Relaxed structures from a DFT study of interstitial H in amorphous In-Ga-Zn oxide (In:Ga:Zn = 4:2:3)

They can include metastable forms and reference structures, such as a clean host or a free molecule. Learned potentials proposed many of the starting structures, and made any amorphous part.

A periodic cell (Ga16HIn32O96Zn24, charge +1), relaxed in HSE06:
169
Lattice="12.9333 0 0 0 12.9333 0 0 0 12.9333" pbc="T T T"
O 10.541 9.804 0.013
Zn 3.573 1.928 0.157
Zn 2.898 4.766 0.212
O 2.01 0.729 0.524
Ga 11.361 8.214 0.468
Zn 9.914 1.206 0.557
O 5.204 0.909 0.666
O 0.212 8.687 0.671
Zn 8.811 10.64 0.673
O 1.366 5.771 0.752
Ga 6.92 1.506 0.853
In 11.649 11.472 1.007
O 6.999 3.279 1.114
O 8.846 5.674 1.282
O 9.711 12.32 1.301
Zn 5.465 4.414 1.369
Zn 1.82 7.549 1.373
O 6.524 8.279 1.435
In 3.422 10.245 1.413
O 0.16 2.527 1.529
O 3.72 3.471 1.495
O 3.657 8.156 1.605
O 11.741 4.95 1.782
O 9.824 2.574 2.034
O 10.643 7.72 2.084
Zn 1.082 0.873 2.23
Ga 11.569 3.143 2.218
Zn 7.514 6.885 2.277
O 5.198 10.9 2.266
Zn 5.266 12.829 2.303
Ga 10.348 5.97 2.363
O 12.593 12.602 2.429
O 7.213 0.64 2.508
Zn 0.583 5.374 2.511
O 8.187 10.479 2.484
In 8.182 3.944 2.666
Ga 6.546 9.578 2.708
O 6.535 5.32 2.824
Zn 0.219 9.093 2.847
O 11.322 10.25 2.801
O 1.969 10.163 2.895
Ga 8.445 12.29 2.989
O 0.936 7.214 3.167
In 3.15 3.358 3.474
In 9.831 9.007 3.58
Zn 4.031 7.997 3.663
O 7.987 8.108 3.742
O 1.975 1.643 3.764
O 9.641 5.262 3.909
O 3.786 6.026 3.943
O 11.677 2.78 4.007
O 1.385 4.381 3.968
O 5.063 3.232 4.148
O 9.848 12.879 4.06
O 4.835 0.241 4.186
In 12.075 11.749 4.222
O 5.598 9.229 4.317
Zn 6.245 1.676 4.425
In 9.899 1.974 4.46
O 8.002 2.832 4.478
Zn 0.493 2.692 4.686
In 5.503 5.134 4.65
O 7.497 11.857 4.736
O 12.851 9.724 4.764
In 1.934 6.33 4.928
O 10.79 7.649 4.983
In 1.934 10.185 5.03
In 5.528 11.311 5.081
In 2.891 0.413 5.24
O 1.03 12.248 5.202
O 2.927 8.296 5.294
Zn 6.869 8 5.377
Ga 10.274 5.944 5.546
H 8.355 9.954 5.474
O 9.317 9.954 5.602
O 3.534 11.346 5.683
O 6.55 6.219 5.921
Ga 12.189 8.465 5.887
In 9.262 12.097 5.979
O 11.336 12.198 6.115
O 3.306 2.212 6.159
O 0.51 7.21 6.199
O 6.355 1.783 6.448
O 11.511 4.863 6.36
O 0.128 1.967 6.521
O 9.77 2.037 6.594
Zn 7.979 2.902 6.63
O 2.034 4.915 6.675
Zn 1.703 2.976 7.136
O 9.333 6.55 7.096
O 7.251 8.921 7.065
In 0.151 12.781 7.097
Ga 4.792 2.535 7.191
Zn 2.786 8.325 7.269
O 1.582 9.968 7.306
O 5.598 11.442 7.295
O 4.803 4.387 7.362
In 9.44 8.663 7.413
O 11.49 9.161 7.425
In 11.478 3.043 7.504
O 2.219 0.128 7.643
In 0.18 5.776 7.606
Zn 6.521 0.19 7.685
Zn 6.493 5.497 7.691
O 8.377 12.55 7.728
In 3.258 11.245 7.851
O 7.652 4.014 8.15
Ga 3.264 5.063 8.144
Ga 5.963 9.775 8.051
O 4.146 9.367 8.314
Zn 9.531 0.944 8.418
O 2.356 6.821 8.374
O 4.957 1.256 8.607
O 0.181 3.955 8.6
Ga 9.993 5.769 8.682
O 2.685 3.1 8.828
O 11.628 6.607 8.81
In 0.084 9.762 8.791
O 10.203 3.97 8.929
O 12.637 11.795 8.884
O 11.214 1.502 9.172
O 6.017 6.487 9.237
In 2.796 1.098 9.396
O 9.015 9.027 9.377
O 8.141 1.582 9.762
O 6.295 9.597 9.847
Ga 7.939 3.461 9.884
In 7.425 7.781 10.02
O 3.103 11.626 9.968
O 3.342 5.282 10.057
O 8.989 6.351 10.107
Ga 2.365 7.093 10.246
O 1.603 8.953 10.222
In 1.415 4.135 10.3
Zn 12.034 7.253 10.526
In 11.969 12.891 10.53
In 5.673 1.432 10.579
O 11.909 9.231 10.56
O 9.919 12.158 10.617
O 0.992 0.929 10.702
In 10.847 3.021 10.701
O 6.207 3.46 10.681
In 3.619 9.723 10.693
O 0.833 6.22 10.84
In 9.984 10.073 10.839
O 6.628 12.466 10.762
In 5.308 5.397 10.856
Ga 8.378 0.15 10.982
O 3.779 1.054 11.246
O 3.816 7.717 11.247
Ga 6.454 10.7 11.33
O 9.032 3.84 11.38
O 12.52 3.858 11.557
In 2.112 12.394 11.813
O 6.95 6.814 11.868
Zn 0.59 9.711 11.889
O 8.122 10.316 11.909
O 2.235 3.318 12.035
O 11.338 1.421 12.107
In 8.884 5.787 12.113
O 12.795 11.631 12.146
O 11.101 6.74 12.284
O 5.087 9.946 12.279
In 0.518 2.131 12.491
O 2.44 10.487 12.543
O 8.196 1.034 12.568
Zn 12.731 5.515 12.569
O 4.695 5.583 12.88
In 5.157 7.746 12.929

A periodic cell (Ga16HIn32O96Zn24, charge +1), relaxed in r2SCAN:
169
Lattice="12.9333 0 0 0 12.9333 0 0 0 12.9333" pbc="T T T"
In 5.16 7.71 0.022
O 10.54 9.802 0.006
Zn 3.525 1.949 0.191
Zn 2.88 4.774 0.247
O 5.249 0.941 0.497
Zn 9.901 1.207 0.505
Ga 11.347 8.211 0.498
O 1.983 0.742 0.57
O 0.208 8.68 0.686
Zn 8.796 10.551 0.669
Ga 6.965 1.57 0.752
O 1.357 5.785 0.779
In 11.628 11.483 1.009
O 7.013 3.333 1.054
O 9.656 12.314 1.205
O 8.848 5.638 1.278
Zn 5.447 4.399 1.406
Zn 1.828 7.571 1.389
O 6.569 8.286 1.397
In 3.511 10.258 1.417
O 0.156 2.577 1.548
O 3.705 3.455 1.52
O 3.677 8.147 1.637
O 11.72 4.967 1.795
O 9.805 2.543 1.996
O 10.564 7.75 2.089
Ga 11.534 3.147 2.227
Zn 7.516 6.843 2.231
Zn 5.303 12.879 2.199
Zn 1.061 0.914 2.273
O 7.218 0.664 2.367
Ga 10.326 5.994 2.391
O 5.261 10.928 2.405
O 12.552 12.663 2.425
Zn 0.554 5.393 2.531
O 8.229 10.47 2.498
In 8.181 3.914 2.678
O 6.525 5.306 2.825
Zn 0.224 9.127 2.845
Ga 6.643 9.487 2.77
O 11.349 10.249 2.777
O 2.007 10.208 2.884
Ga 8.437 12.317 2.89
O 0.931 7.242 3.174
In 3.153 3.389 3.526
Zn 4.072 7.968 3.671
O 7.95 8.081 3.689
In 9.815 9.04 3.663
O 1.945 1.681 3.802
O 9.623 5.231 3.917
O 11.641 2.771 4.016
O 1.355 4.409 3.988
O 3.795 5.994 3.962
O 9.872 12.801 3.974
O 4.773 0.284 4.086
O 5.096 3.21 4.126
In 12.058 11.758 4.22
O 5.617 9.178 4.349
Zn 6.234 1.628 4.477
In 9.898 1.872 4.492
O 7.992 2.765 4.478
O 7.42 12.069 4.625
Zn 0.461 2.741 4.697
In 5.53 5.109 4.689
O 12.87 9.749 4.764
In 1.928 6.35 4.925
O 10.885 7.573 4.908
In 5.502 11.312 4.884
In 1.973 10.231 5.013
O 1.046 12.248 5.215
In 2.895 0.445 5.261
O 2.948 8.328 5.266
Zn 6.967 8.007 5.401
Ga 10.308 5.921 5.537
O 9.351 9.844 5.577
O 3.617 11.392 5.819
In 9.193 11.871 5.842
O 6.701 6.166 5.883
Ga 12.188 8.477 5.873
O 11.272 12.31 6.099
O 3.319 2.252 6.175
O 0.573 7.282 6.249
O 11.597 4.87 6.32
O 6.335 1.857 6.497
O 0.134 1.988 6.512
O 9.752 2.09 6.603
Zn 7.977 2.991 6.584
O 2.055 4.941 6.687
Zn 1.701 3.006 7.143
O 9.378 6.544 7.083
In 0.089 12.81 7.1
Zn 2.697 8.305 7.219
O 7.158 8.633 7.242
O 6.05 11.298 7.189
H 7.026 11.417 7.242
Ga 4.764 2.578 7.273
In 9.393 8.699 7.341
O 1.493 9.941 7.272
O 4.823 4.443 7.351
O 11.482 9.125 7.431
In 11.486 3.069 7.479
In 0.207 5.794 7.615
O 8.356 12.488 7.628
O 2.161 0.18 7.654
Zn 6.531 5.559 7.677
Zn 6.669 0.503 7.909
In 3.02 11.229 7.922
Ga 5.874 9.607 8.075
O 7.637 4.032 8.153
Ga 3.292 5.111 8.158
O 4.063 9.426 8.226
Zn 9.597 0.861 8.261
O 2.38 6.847 8.402
O 0.217 3.942 8.603
O 4.973 1.256 8.687
Ga 10.013 5.805 8.687
O 2.749 3.12 8.815
O 11.668 6.609 8.839
In 0.03 9.702 8.804
O 10.231 4.002 8.899
O 12.651 11.764 8.887
O 11.206 1.474 9.118
O 5.992 6.472 9.243
O 8.945 9.104 9.322
In 2.749 1.122 9.418
O 8.084 1.499 9.572
Ga 7.878 3.379 9.852
O 6.118 9.547 9.917
In 7.42 7.783 9.994
O 3.067 11.634 9.996
O 3.35 5.296 10.085
O 9.047 6.42 10.128
O 1.61 8.967 10.23
In 1.428 4.154 10.316
Ga 2.374 7.112 10.279
In 11.946 12.877 10.512
Zn 12.034 7.214 10.575
O 11.903 9.193 10.594
O 9.901 12.125 10.578
O 0.945 0.952 10.704
In 10.846 3.025 10.657
O 6.174 3.38 10.705
In 5.586 1.355 10.77
In 3.621 9.753 10.765
In 9.97 10.03 10.831
O 6.621 12.415 10.753
Ga 8.373 0.144 10.883
In 5.328 5.357 10.882
O 0.849 6.229 10.879
O 3.654 1.018 11.292
O 8.991 3.8 11.317
O 3.821 7.742 11.285
Ga 6.439 10.663 11.378
O 12.501 3.88 11.562
O 6.929 6.766 11.855
Zn 0.581 9.687 11.903
O 8.096 10.187 11.909
In 2.036 12.39 11.856
O 11.322 1.419 12.076
O 2.23 3.323 12.06
In 8.877 5.752 12.106
O 12.792 11.625 12.138
O 11.098 6.724 12.314
O 8.211 1.119 12.421
O 5.066 10.004 12.407
In 0.484 2.146 12.506
Zn 12.711 5.507 12.619
O 2.419 10.472 12.574
O 4.675 5.561 12.907

A periodic cell (Ga16HIn32O96Zn24, charge +1), relaxed in HSE06:
169
Lattice="12.9333 0 0 0 12.9333 0 0 0 12.9333" pbc="T T T"
In 5.155 7.719 0.001
O 10.549 9.803 -0.001
Zn 3.517 1.945 0.188
Zn 2.883 4.774 0.229
O 5.25 0.952 0.49
Zn 9.904 1.206 0.499
Ga 11.343 8.213 0.504
O 1.972 0.753 0.565
Ga 6.968 1.557 0.746
O 0.201 8.687 0.693
Zn 8.815 10.58 0.657
O 1.357 5.776 0.779
In 11.634 11.465 1.028
O 7.017 3.314 1.069
O 9.691 12.318 1.217
O 8.849 5.639 1.264
Zn 5.46 4.401 1.371
Zn 1.819 7.565 1.378
O 6.532 8.27 1.407
In 3.484 10.253 1.442
O 0.114 2.541 1.532
O 3.711 3.466 1.511
O 3.663 8.158 1.613
O 11.721 4.965 1.824
O 9.8 2.558 1.984
O 10.551 7.745 2.085
Ga 11.522 3.15 2.233
Zn 7.516 6.848 2.228
Zn 5.321 12.868 2.196
O 7.222 0.634 2.346
Zn 1.046 0.91 2.267
Ga 10.319 5.99 2.383
O 5.239 10.926 2.361
O 12.595 12.597 2.443
Zn 0.553 5.407 2.537
O 8.215 10.472 2.471
In 8.186 3.908 2.672
Ga 6.629 9.504 2.747
O 6.536 5.294 2.812
O 11.348 10.233 2.799
Zn 0.239 9.125 2.87
O 2.025 10.195 2.926
Ga 8.434 12.304 2.9
O 0.947 7.242 3.178
In 3.133 3.386 3.492
Zn 4.049 8.001 3.666
O 7.946 8.095 3.682
In 9.815 9.026 3.667
O 1.949 1.68 3.799
O 9.615 5.241 3.913
O 11.631 2.742 4.011
O 1.367 4.409 3.986
O 3.788 6.032 3.955
O 9.853 12.812 3.985
O 4.785 0.281 4.093
O 5.043 3.239 4.165
In 12.077 11.736 4.234
O 5.61 9.209 4.328
Zn 6.196 1.669 4.499
In 9.887 1.87 4.501
O 7.988 2.761 4.465
In 5.515 5.141 4.643
O 7.429 12.01 4.62
Zn 0.453 2.74 4.696
O 12.888 9.75 4.786
In 1.937 6.357 4.931
O 10.895 7.569 4.902
In 5.506 11.32 4.903
In 1.982 10.234 5.047
O 1.064 12.247 5.237
In 2.901 0.441 5.252
O 2.943 8.335 5.285
Zn 6.954 8.018 5.39
Ga 10.314 5.923 5.532
O 9.408 9.84 5.581
O 3.625 11.407 5.833
In 9.209 11.854 5.831
O 6.621 6.188 5.887
Ga 12.193 8.47 5.875
O 11.288 12.311 6.082
O 3.314 2.203 6.221
O 0.563 7.257 6.233
O 11.59 4.861 6.315
O 6.333 1.86 6.51
O 0.135 1.995 6.52
O 9.762 2.104 6.598
Zn 7.981 2.979 6.596
O 2.059 4.945 6.695
O 9.392 6.548 7.08
In 0.091 12.819 7.099
Zn 1.706 3.008 7.159
Zn 2.742 8.324 7.241
O 7.186 8.674 7.209
O 6.077 11.318 7.194
H 7.051 11.433 7.226
Ga 4.759 2.562 7.294
In 9.408 8.698 7.343
O 1.51 9.942 7.301
O 4.809 4.414 7.407
O 11.499 9.106 7.438
In 11.492 3.073 7.484
In 0.194 5.787 7.598
O 8.375 12.494 7.595
O 2.14 0.163 7.702
Zn 6.509 5.531 7.672
Zn 6.668 0.489 7.909
In 3.023 11.236 7.944
Ga 5.906 9.623 8.071
O 7.649 4.03 8.162
Ga 3.282 5.112 8.169
O 4.097 9.463 8.219
Zn 9.603 0.867 8.253
O 2.403 6.855 8.403
O 0.221 3.956 8.596
O 4.969 1.246 8.699
Ga 10.018 5.803 8.687
O 2.721 3.112 8.847
O 11.675 6.596 8.835
In 0.024 9.726 8.804
O 10.25 4.005 8.897
O 12.623 11.776 8.877
O 11.208 1.483 9.12
O 6.02 6.454 9.254
O 8.981 9.065 9.327
In 2.724 1.127 9.435
O 8.089 1.491 9.566
Ga 7.863 3.363 9.854
O 6.197 9.533 9.888
In 7.441 7.764 9.994
O 3.045 11.617 10.02
O 3.349 5.298 10.089
O 9.063 6.41 10.138
O 1.593 8.971 10.244
In 1.417 4.166 10.314
Ga 2.372 7.117 10.272
In 11.939 12.882 10.512
In 10.843 3.027 10.649
Zn 12.026 7.228 10.563
O 11.895 9.209 10.58
O 9.899 12.126 10.563
O 0.934 0.941 10.72
O 6.166 3.362 10.71
O 6.615 12.423 10.746
In 5.565 1.342 10.765
In 3.575 9.765 10.815
In 9.967 10.04 10.823
Ga 8.368 0.139 10.878
In 5.327 5.346 10.867
O 0.852 6.231 10.87
O 3.644 1.011 11.287
O 8.99 3.8 11.299
O 3.804 7.756 11.284
Ga 6.447 10.656 11.343
O 12.494 3.877 11.55
O 6.94 6.764 11.85
Zn 0.555 9.699 11.908
O 8.11 10.239 11.897
In 2.019 12.397 11.868
O 11.317 1.429 12.057
O 2.209 3.327 12.052
In 8.865 5.738 12.1
O 12.782 11.632 12.15
O 11.115 6.732 12.317
O 8.213 1.1 12.421
O 5.078 9.988 12.358
In 0.474 2.153 12.496
Zn 12.722 5.513 12.6
O 2.42 10.5 12.606
O 4.683 5.566 12.881

A periodic cell (Ga16HIn32O96Zn24, charge +1), relaxed in r2SCAN:
169
Lattice="12.9333 0 0 0 12.9333 0 0 0 12.9333" pbc="T T T"
O 4.684 5.586 0.008
In 5.146 7.742 0.007
O 10.558 9.779 0.017
Zn 3.507 2.003 0.143
O 5.383 1.15 0.257
Zn 2.903 4.785 0.283
Ga 11.386 8.201 0.519
O 2.02 0.73 0.588
Zn 9.974 1.199 0.566
Ga 7.083 1.725 0.729
O 0.24 8.701 0.692
Zn 8.82 10.492 0.677
O 1.363 5.775 0.797
In 11.628 11.481 1.009
O 7.086 3.462 1.1
O 9.635 12.29 1.219
O 8.875 5.732 1.347
Zn 1.826 7.556 1.396
O 6.566 8.355 1.38
In 3.339 10.268 1.373
O 3.743 3.45 1.541
Zn 5.464 4.452 1.466
O 0.157 2.573 1.554
O 3.664 8.177 1.625
O 11.727 4.965 1.832
Zn 5.31 0.026 1.862
O 9.807 2.546 2.042
O 5.111 11.076 2.107
O 10.761 7.755 2.185
O 7.166 0.7 2.326
Zn 1.058 0.909 2.275
Ga 11.541 3.15 2.251
Zn 7.491 6.937 2.274
O 12.504 12.7 2.43
Ga 10.359 6.024 2.455
Ga 6.388 9.76 2.524
O 8.092 10.52 2.48
Zn 0.568 5.378 2.553
In 8.204 3.992 2.771
Zn 0.197 9.097 2.849
O 11.31 10.289 2.801
Ga 8.4 12.351 2.828
O 6.534 5.371 2.894
O 1.915 10.235 2.858
O 0.959 7.23 3.197
In 3.194 3.341 3.553
Zn 4.103 7.937 3.645
O 4.598 0.472 3.734
In 9.857 9.044 3.703
O 1.913 1.686 3.821
O 8.194 7.876 3.782
H 4.675 12.459 3.927
O 11.658 2.761 4.037
O 1.399 4.403 3.998
O 9.689 5.215 3.977
O 3.83 5.981 3.963
O 9.734 12.814 4.005
O 5.155 3.19 4.136
O 5.644 9.167 4.124
In 12.05 11.76 4.227
Zn 6.286 1.539 4.448
In 9.914 1.882 4.524
O 7.999 2.757 4.504
Zn 0.469 2.771 4.722
O 12.908 9.752 4.742
O 7.216 12.143 4.716
In 5.538 5.089 4.756
In 1.983 6.34 4.932
In 2.028 10.238 4.985
O 10.897 7.625 5.055
O 1.04 12.23 5.208
In 2.827 0.463 5.302
Zn 7.017 7.974 5.276
O 3.024 8.345 5.277
In 5.821 10.838 5.516
O 3.741 11.436 5.549
Ga 10.306 5.949 5.598
O 9.38 9.918 5.582
Ga 12.304 8.491 5.888
In 9.108 11.931 5.883
O 6.599 6.257 5.969
O 11.249 12.374 6.061
O 3.354 2.267 6.155
O 0.668 7.295 6.272
O 11.602 4.908 6.37
O 6.314 1.738 6.474
O 0.142 1.996 6.537
O 9.768 2.116 6.627
Zn 7.941 2.877 6.633
O 2.083 4.925 6.684
O 6.797 9.274 6.733
Zn 1.714 3.005 7.139
O 9.341 6.601 7.143
In 0.092 12.802 7.085
Zn 2.72 8.314 7.249
O 1.63 10.026 7.242
Ga 4.806 2.54 7.279
O 4.846 4.412 7.345
In 9.593 8.744 7.281
O 11.631 9.211 7.427
In 11.49 3.093 7.517
O 2.214 0.165 7.572
In 0.249 5.815 7.64
O 5.471 11.499 7.609
Zn 6.549 5.509 7.716
O 8.347 12.525 7.675
Zn 6.517 0.229 7.832
In 3.265 11.284 7.844
O 7.619 3.969 8.175
Ga 3.309 5.07 8.165
Ga 5.826 9.732 8.204
Zn 9.554 0.909 8.294
O 2.379 6.814 8.406
O 4.026 9.336 8.429
O 0.22 3.967 8.616
O 4.974 1.297 8.738
Ga 10.048 5.862 8.742
O 2.731 3.112 8.819
O 11.696 6.687 8.818
In 0.16 9.773 8.811
O 10.241 4.061 8.933
O 12.653 11.804 8.88
O 11.187 1.507 9.148
O 8.927 9.113 9.186
O 6.093 6.469 9.278
In 2.771 1.089 9.379
O 8.174 1.538 9.672
Ga 7.862 3.376 9.899
O 6.256 9.499 9.939
O 2.999 11.651 9.946
O 3.392 5.277 10.087
In 7.496 7.771 10.087
O 9.173 6.515 10.235
O 1.583 8.93 10.232
In 1.436 4.13 10.324
Ga 2.391 7.08 10.278
In 11.937 12.897 10.515
Zn 12.072 7.243 10.579
O 11.903 9.225 10.563
O 9.913 12.098 10.634
O 0.933 0.985 10.69
In 10.822 3.035 10.686
In 3.583 9.751 10.698
In 5.579 1.338 10.837
O 6.175 3.382 10.761
In 9.964 10.003 10.779
O 6.676 12.409 10.835
Ga 8.415 0.171 10.928
In 5.353 5.361 10.914
O 0.864 6.207 10.881
O 3.614 1.001 11.281
O 8.988 3.846 11.348
O 3.808 7.738 11.285
Ga 6.479 10.646 11.39
O 12.502 3.873 11.569
In 2.032 12.417 11.819
O 6.95 6.747 11.905
Zn 0.55 9.706 11.895
O 8.121 10.058 11.911
O 11.336 1.421 12.101
O 2.231 3.341 12.09
O 12.783 11.649 12.145
In 8.906 5.76 12.182
O 11.15 6.728 12.336
O 5.051 9.99 12.32
O 8.318 1.163 12.463
In 0.481 2.144 12.513
O 2.382 10.479 12.495
Zn 12.732 5.494 12.624

A periodic cell (Ga16HIn32O96Zn24, charge +1), relaxed in HSE06:
169
Lattice="12.9333 0 0 0 12.9333 0 0 0 12.9333" pbc="T T T"
O 10.566 9.787 0.027
Zn 3.496 2.003 0.138
O 5.376 1.147 0.257
Zn 2.907 4.789 0.262
Ga 11.381 8.207 0.528
O 2.011 0.739 0.586
Zn 9.966 1.194 0.567
Ga 7.077 1.699 0.733
O 0.233 8.712 0.707
Zn 8.832 10.545 0.673
O 1.361 5.769 0.79
In 11.622 11.469 1.041
O 7.083 3.433 1.115
O 8.883 5.73 1.323
O 9.665 12.3 1.258
Zn 5.475 4.453 1.428
Zn 1.818 7.55 1.382
O 6.536 8.342 1.362
In 3.305 10.269 1.388
O 0.112 2.527 1.543
O 3.743 3.464 1.533
O 3.649 8.194 1.589
Zn 5.309 0.021 1.881
O 11.733 4.955 1.853
O 9.797 2.563 2.034
O 5.088 11.069 2.044
O 10.757 7.745 2.186
O 7.161 0.682 2.324
Zn 1.046 0.898 2.274
Ga 11.527 3.148 2.261
Zn 7.504 6.952 2.254
Ga 10.36 6.015 2.437
O 8.055 10.53 2.444
Ga 6.366 9.763 2.484
O 12.548 12.626 2.46
Zn 0.571 5.393 2.554
In 8.213 3.993 2.753
O 11.293 10.273 2.843
O 6.55 5.372 2.862
Zn 0.215 9.096 2.864
O 1.93 10.225 2.89
Ga 8.357 12.329 2.888
O 0.98 7.229 3.2
In 3.168 3.334 3.521
Zn 4.072 7.977 3.629
O 4.622 0.516 3.747
In 9.874 9.011 3.738
O 1.913 1.683 3.825
O 8.193 7.889 3.773
O 3.823 6.029 3.949
O 11.64 2.727 4.035
O 1.408 4.403 3.995
O 9.691 5.226 3.966
H 4.706 12.524 4.003
O 9.704 12.818 4.04
O 5.625 9.175 4.08
O 5.098 3.253 4.158
In 12.062 11.734 4.252
Zn 6.24 1.646 4.458
In 9.89 1.876 4.53
O 7.993 2.775 4.489
Zn 0.454 2.77 4.718
In 5.533 5.148 4.693
O 7.239 12.044 4.708
O 0.001 9.75 4.755
In 1.999 6.338 4.935
In 2.041 10.25 5.008
O 10.932 7.613 5.064
O 1.042 12.231 5.237
In 2.807 0.471 5.322
Zn 7.017 7.976 5.271
O 3.023 8.363 5.296
In 5.793 10.812 5.495
O 3.743 11.466 5.528
Ga 10.328 5.936 5.588
O 9.399 9.867 5.634
Ga 12.346 8.477 5.884
In 9.112 11.878 5.891
O 6.58 6.25 5.958
O 11.255 12.335 6.068
O 3.352 2.241 6.192
O 0.682 7.262 6.261
O 11.613 4.891 6.363
O 6.31 1.76 6.481
O 0.147 1.996 6.542
O 9.778 2.132 6.62
Zn 7.947 2.878 6.652
O 2.091 4.928 6.693
O 6.703 9.27 6.696
O 9.373 6.588 7.134
In 0.084 12.808 7.093
Zn 1.72 3.009 7.158
Ga 4.799 2.536 7.305
Zn 2.744 8.329 7.27
In 9.693 8.704 7.319
O 1.655 10.037 7.26
O 4.835 4.394 7.406
O 11.702 9.19 7.433
In 11.503 3.087 7.52
O 2.202 0.16 7.598
In 0.244 5.807 7.631
O 5.447 11.503 7.596
O 8.348 12.543 7.643
Zn 6.527 5.488 7.706
Zn 6.507 0.22 7.811
In 3.265 11.302 7.869
O 7.641 3.982 8.189
Ga 3.299 5.073 8.18
Ga 5.812 9.745 8.197
Zn 9.564 0.913 8.283
O 2.391 6.821 8.411
O 4.024 9.364 8.482
O 0.23 3.977 8.608
O 4.971 1.292 8.75
Ga 10.056 5.836 8.736
O 11.694 6.674 8.808
In 0.182 9.803 8.828
O 2.71 3.1 8.852
O 10.269 4.046 8.931
O 12.648 11.817 8.883
O 11.204 1.504 9.142
O 8.996 9.066 9.198
O 6.102 6.456 9.278
In 2.755 1.088 9.393
O 8.213 1.545 9.675
Ga 7.857 3.366 9.905
O 6.368 9.503 9.882
O 2.966 11.655 9.961
O 3.386 5.278 10.094
In 7.517 7.745 10.058
O 9.176 6.482 10.225
O 1.565 8.938 10.244
In 1.426 4.134 10.324
Ga 2.385 7.081 10.276
In 11.934 12.9 10.522
Zn 12.062 7.263 10.562
O 11.899 9.246 10.559
O 9.916 12.105 10.613
O 0.924 0.978 10.709
In 10.819 3.022 10.679
In 3.545 9.762 10.715
In 5.562 1.329 10.841
O 6.173 3.368 10.76
In 9.969 10.02 10.786
O 6.674 12.424 10.811
Ga 8.415 0.173 10.92
In 5.356 5.349 10.893
O 0.858 6.206 10.866
O 3.606 0.999 11.278
O 8.995 3.847 11.337
O 3.78 7.751 11.288
Ga 6.498 10.646 11.337
O 12.496 3.867 11.556
In 2.02 12.429 11.83
O 6.963 6.747 11.881
Zn 0.53 9.727 11.91
O 8.141 10.125 11.903
O 11.326 1.429 12.088
O 2.21 3.343 12.087
In 8.895 5.751 12.166
O 5.069 9.973 12.237
O 12.769 11.66 12.168
O 11.162 6.744 12.336
O 8.308 1.135 12.468
In 0.468 2.15 12.509
O 2.383 10.505 12.511
Zn 12.737 5.502 12.597
O 4.693 5.59 12.909
In 5.139 7.752 12.907
